Relaxed crystal structures

GdNiSi2 (Cmcm), relaxed in r2SCAN:
{"group": "Cmcm", "cell": {"a": 4.035, "b": 16.329, "c": 3.978}, "sites": [["Gd", "4c", 0, 0.1064, 0.25], ["Ni", "4c", 0, 0.3208, 0.25], ["Si", "4c", 0, 0.4594, 0.25], ["Si", "4c", 0, 0.7502, 0.25]]}

UNiSi2 (Cmcm), relaxed in r2SCAN:
{"group": "Cmcm", "cell": {"a": 4.087, "b": 15.839, "c": 4.053}, "sites": [["U", "4c", 0, 0.105, 0.25], ["Ni", "4c", 0, 0.3183, 0.25], ["Si", "4c", 0, 0.4605, 0.25], ["Si", "4c", 0, 0.7509, 0.25]]}

Ti2NiPd (Pmm2), relaxed in r2SCAN:
{"group": "Pmm2", "cell": {"a": 2.761, "b": 4.4, "c": 4.762}, "sites": [["Ti", "1a", 0, 0, 0.2], ["Ti", "1b", 0, 0.5, 0.7824], ["Pd", "1c", 0.5, 0, 0.671], ["Ni", "1d", 0.5, 0.5, 0.3045]]}

Ti2NiPt (Pmm2), relaxed in r2SCAN:
{"group": "Pmm2", "cell": {"a": 2.757, "b": 4.442, "c": 4.745}, "sites": [["Ti", "1a", 0, 0, 0.2], ["Ti", "1b", 0, 0.5, 0.7858], ["Pt", "1c", 0.5, 0, 0.6766], ["Ni", "1d", 0.5, 0.5, 0.3127]]}

Zr2NiPt (Amm2), relaxed in r2SCAN:
{"group": "Amm2", "cell": {"a": 4.155, "b": 3.394, "c": 10.197}, "sites": [["Zr", "2a", 0, 0, 0.36], ["Ni", "2a", 0, 0, 0.0946], ["Zr", "2b", 0.5, 0, 0.6421], ["Pt", "2b", 0.5, 0, 0.9191]]}

Hf2NiPt (Amm2), relaxed in r2SCAN:
{"group": "Amm2", "cell": {"a": 4.154, "b": 3.333, "c": 10.085}, "sites": [["Hf", "2a", 0, 0, 0.36], ["Ni", "2a", 0, 0, 0.0963], ["Hf", "2b", 0.5, 0, 0.6448], ["Pt", "2b", 0.5, 0, 0.9202]]}

NpNiSi2 (Cmcm), relaxed in r2SCAN:
{"group": "Cmcm", "cell": {"a": 4.065, "b": 16.156, "c": 4.029}, "sites": [["Np", "4c", 0, 0.1056, 0.25], ["Ni", "4c", 0, 0.3194, 0.25], ["Si", "4c", 0, 0.46, 0.25], ["Si", "4c", 0, 0.7502, 0.25]]}

PaNiPt2 (Cmcm), relaxed in r2SCAN:
{"group": "Cmcm", "cell": {"a": 5.551, "b": 9.849, "c": 4.946}, "sites": [["Pa", "4c", 0, 0.3342, 0.25], ["Ni", "4c", 0, 0.8408, 0.25], ["Pt", "8g", 0.2434, 0.0866, 0.25]]}

ThNiPt2 (Pnma), relaxed in r2SCAN:
{"group": "Pnma", "cell": {"a": 7.407, "b": 7.317, "c": 5.29}, "sites": [["Th", "4c", 0.0346, 0.25, 0.1149], ["Pt", "8d", 0.1728, 0.0508, 0.6048], ["Ni", "4c", 0.3803, 0.25, 0.8673]]}

PaNiPt2 (Pnma), no spin, relaxed in r2SCAN:
{"group": "Pnma", "cell": {"a": 7.05, "b": 7.466, "c": 5.141}, "sites": [["Pa", "4c", 0.0304, 0.25, 0.103], ["Pt", "8d", 0.1863, 0.056, 0.5905], ["Ni", "4c", 0.3789, 0.25, 0.8988]]}

Hf2NiPt (Pmc21), relaxed in r2SCAN:
{"group": "Pmc2_1", "cell": {"a": 4.225, "b": 5.314, "c": 6.217}, "sites": [["Hf", "2a", 0, 0.8806, 0.18], ["Ni", "2a", 0, 0.411, 0.0504], ["Hf", "2b", 0.5, 0.5995, 0.8265], ["Pt", "2b", 0.5, 0.1012, 0.9646]]}

Hf2NiPt (P21/m), no spin, relaxed in r2SCAN:
{"group": "P2_1/m", "cell": {"a": 5.304, "b": 4.165, "c": 6.623, "beta": 107.82}, "sites": [["Hf", "2e", 0.7125, 0.25, 0.1679], ["Hf", "2e", 0.7271, 0.25, 0.693], ["Ni", "2e", 0.1644, 0.25, 0.0382], ["Pt", "2e", 0.1895, 0.25, 0.5509]]}

Hf2NiPt (Pmma), relaxed in r2SCAN:
{"group": "Pmma", "cell": {"a": 4.206, "b": 3.298, "c": 10.038}, "sites": [["Hf", "2e", 0.25, 0, 0.1525], ["Hf", "2f", 0.25, 0.5, 0.6307], ["Ni", "2e", 0.25, 0, 0.4194], ["Pt", "2f", 0.25, 0.5, 0.9049]]}

Hf2NiPt (P21/m), no spin, relaxed in r2SCAN:
{"group": "P2_1/m", "cell": {"a": 6.197, "b": 4.238, "c": 5.305, "beta": 91.22}, "sites": [["Hf", "2e", 0.1666, 0.25, 0.1456], ["Hf", "2e", 0.6899, 0.25, 0.3571], ["Ni", "2e", 0.0397, 0.25, 0.6448], ["Pt", "2e", 0.55, 0.25, 0.8352]]}

Zr2NiPd (Amm2), relaxed in r2SCAN:
{"group": "Amm2", "cell": {"a": 4.178, "b": 3.347, "c": 10.22}, "sites": [["Zr", "2a", 0, 0, 0.36], ["Ni", "2a", 0, 0, 0.0932], ["Zr", "2b", 0.5, 0, 0.6416], ["Pd", "2b", 0.5, 0, 0.9194]]}

Hf2NiPt (P21/m), relaxed in r2SCAN:
{"group": "P2_1/m", "cell": {"a": 5.326, "b": 4.163, "c": 6.615, "beta": 108.4}, "sites": [["Hf", "2e", 0.7096, 0.25, 0.9322], ["Hf", "2e", 0.7223, 0.25, 0.4258], ["Ni", "2e", 0.18, 0.25, 0.7986], ["Pt", "2e", 0.1725, 0.25, 0.2902]]}

Hf2NiPt (Pmn21), relaxed in r2SCAN:
{"group": "Pmn2_1", "cell": {"a": 4.233, "b": 6.19, "c": 5.323}, "sites": [["Hf", "2a", 0, 0.9279, 0.14], ["Hf", "2a", 0, 0.4228, 0.3557], ["Ni", "2a", 0, 0.7965, 0.6587], ["Pt", "2a", 0, 0.2933, 0.8494]]}
